Relaxed surfaces of Co2AsSb (P-6m2)

Miller indices refer to the conventional cell with roughly a = 3.7 Å, c = 5.2 Å. A slab's termination, or an adsorbate's site, needn't be the most stable one. Unless it was free, the lattice is the bulk crystal's, which may come from another functional.

A (10-11) slab (6 As, 12 Co and 6 Sb atoms), relaxed in RPBE with the first 10 atoms held:
24
Lattice="6.3911 0 0 -2.2005 7.1702 0 0 0 22.5327" pbc="T T F"
Co 1 2.268 9.891
Co -0.1 5.853 9.891
Sb 5.186 1.591 10.999
Sb 4.086 5.177 10.999
Co 2.98 2.876 11.191
Co 1.88 6.461 11.191
As 1.99 0.611 11.458
As 0.89 4.196 11.458
Co 5.191 3.554 12.642
Co 4.091 7.14 12.642
Sb 0.942 0.31 8.009
Sb -0.005 3.933 8.093
Co 5.23 1.697 8.51
Co 4.135 5.142 8.531
As 3.095 3.086 8.682
As 2.155 6.371 8.766
Co 3.046 0.935 9.356
Co 4.394 1.259 13.394
Co 2.02 0.591 13.754
Co 0.761 4.246 13.791
Sb 2.95 3.122 13.916
As -1.178 5.596 14.088
As 0.08 1.938 14.228
Sb 1.967 6.35 14.648

A (10-11) slab (6 As, 12 Co and 6 Sb atoms), relaxed in RPBE with the first 15 atoms held:
24
Lattice="6.3911 0 0 -2.2005 7.1702 0 0 0 22.5327" pbc="T T F"
Sb 1.967 6.35 6.635
As 0.08 1.938 7.055
As -1.178 5.596 7.195
Sb 2.95 3.122 7.367
Co 2.02 0.591 7.528
Co 0.761 4.246 7.492
Co 4.394 1.259 7.889
Co 5.191 3.554 8.641
Co 4.091 7.14 8.641
As 1.99 0.611 9.825
As 0.89 4.196 9.825
Co 2.98 2.876 10.092
Co 1.88 6.461 10.092
Sb 5.186 1.591 10.284
Sb 4.086 5.177 10.284
Co 0.885 2.581 11.57
Co 0.009 5.487 11.637
Co 2.861 0.873 11.888
As 2.07 6.339 12.515
As 3.064 3.058 12.56
Co 5.109 1.541 12.749
Co 4.084 5.158 12.766
Sb 0.882 0.287 13.324
Sb -0.238 3.78 13.546

A (10-11) slab with H added as an adsorbate (6 As, 12 Co, 1 H and 6 Sb atoms), relaxed in RPBE with the first 15 atoms held:
25
Lattice="6.3911 0 0 -2.2005 7.1702 0 0 0 22.5327" pbc="T T F"
Sb 0.942 0.31 6.759
Sb -0.005 3.933 6.843
Co 5.23 1.697 7.26
Co 4.135 5.142 7.281
As 3.095 3.086 7.432
As 2.155 6.371 7.516
Co 3.046 0.935 8.106
Co 1 2.268 8.641
Co -0.1 5.853 8.641
Sb 5.186 1.591 9.749
Sb 4.086 5.177 9.749
Co 2.98 2.876 9.941
Co 1.88 6.461 9.941
As 1.99 0.611 10.208
As 0.89 4.196 10.208
Co 4.112 7.095 11.32
Co 5.092 3.548 11.443
H 2.502 6.643 11.626
Co 4.301 1.042 12.164
Co 1.859 0.705 12.538
Co 0.695 4.185 12.581
Sb 2.917 3.101 12.653
As -1.203 5.603 12.905
As -0.09 1.922 12.968
Sb 1.379 6.429 13.84

A (10-11) slab with H added as an adsorbate (6 As, 12 Co, 1 H and 6 Sb atoms), relaxed in RPBE with the first 15 atoms held:
25
Lattice="6.3911 0 0 -2.2005 7.1702 0 0 0 22.5327" pbc="T T F"
Sb 1.967 6.35 6.635
As 0.08 1.938 7.055
As -1.178 5.596 7.195
Sb 2.95 3.122 7.367
Co 2.02 0.591 7.528
Co 0.761 4.246 7.492
Co 4.394 1.259 7.889
Co 5.191 3.554 8.641
Co 4.091 7.14 8.641
As 1.99 0.611 9.825
As 0.89 4.196 9.825
Co 2.98 2.876 10.092
Co 1.88 6.461 10.092
Sb 5.186 1.591 10.284
Sb 4.086 5.177 10.284
Co 0.898 2.45 11.459
Co 0.016 5.412 11.698
Co 3.051 0.994 11.935
As 2.833 3.222 12.479
As 2.036 6.169 12.456
Co 5.495 0.96 12.705
Co 4.073 5.167 12.787
H 4.06 1.439 13.232
Sb -0.445 3.459 13.428
Sb 1.273 0.061 13.491

A (10-11) slab with H added as an adsorbate (6 As, 12 Co, 1 H and 6 Sb atoms), relaxed in RPBE with the first 15 atoms held:
25
Lattice="6.3911 0 0 -2.2005 7.1702 0 0 0 22.5327" pbc="T T F"
Sb 0.942 0.31 6.759
Sb -0.005 3.933 6.843
Co 5.23 1.697 7.26
Co 4.135 5.142 7.281
As 3.095 3.086 7.432
As 2.155 6.371 7.516
Co 3.046 0.935 8.106
Co 1 2.268 8.641
Co -0.1 5.853 8.641
Sb 5.186 1.591 9.749
Sb 4.086 5.177 9.749
Co 2.98 2.876 9.941
Co 1.88 6.461 9.941
As 1.99 0.611 10.208
As 0.89 4.196 10.208
Co 5.234 3.578 11.399
Co 4.129 7.091 11.364
Co 4.436 1.21 12.349
Co 1.967 0.797 12.478
Sb 3.026 3.205 12.542
Co 0.844 4.351 12.554
As -1.006 5.743 12.924
As 0.095 2.075 12.97
Sb 2.53 6.168 13.415
H 3.295 0.797 13.457

A (10-11) slab with H added as an adsorbate (6 As, 12 Co, 1 H and 6 Sb atoms), relaxed in RPBE with the first 15 atoms held:
25
Lattice="6.3911 0 0 -2.2005 7.1702 0 0 0 22.5327" pbc="T T F"
Sb 0.942 0.31 6.759
Sb -0.005 3.933 6.843
Co 5.23 1.697 7.26
Co 4.135 5.142 7.281
As 3.095 3.086 7.432
As 2.155 6.371 7.516
Co 3.046 0.935 8.106
Co 1 2.268 8.641
Co -0.1 5.853 8.641
Sb 5.186 1.591 9.749
Sb 4.086 5.177 9.749
Co 2.98 2.876 9.941
Co 1.88 6.461 9.941
As 1.99 0.611 10.208
As 0.89 4.196 10.208
Co 5.11 3.583 11.418
Co 4.11 7.101 11.355
Co 4.308 1.212 12.045
Co 1.912 0.565 12.644
Sb 2.874 3.098 12.625
Co 0.696 4.244 12.552
As -1.26 5.564 12.884
As -0.051 1.941 12.956
Sb 1.932 6.336 13.395
H 2.221 0.563 14.123

A (10-11) slab (6 As, 12 Co and 6 Sb atoms), relaxed in RPBE with the first 15 atoms held:
24
Lattice="6.3911 0 0 -2.2005 7.1702 0 0 0 22.5327" pbc="T T F"
Sb 0.942 0.31 6.759
Sb -0.005 3.933 6.843
Co 5.23 1.697 7.26
Co 4.135 5.142 7.281
As 3.095 3.086 7.432
As 2.155 6.371 7.516
Co 3.046 0.935 8.106
Co 1 2.268 8.641
Co -0.1 5.853 8.641
Sb 5.186 1.591 9.749
Sb 4.086 5.177 9.749
Co 2.98 2.876 9.941
Co 1.88 6.461 9.941
As 1.99 0.611 10.208
As 0.89 4.196 10.208
Co 5.142 3.643 11.428
Co 4.152 7.074 11.364
Co 4.437 1.278 12.11
Co 2.037 0.621 12.504
Co 0.759 4.212 12.535
Sb 2.968 3.113 12.699
As -1.132 5.619 12.916
As 0.095 1.928 12.979
Sb 2.008 6.332 13.286
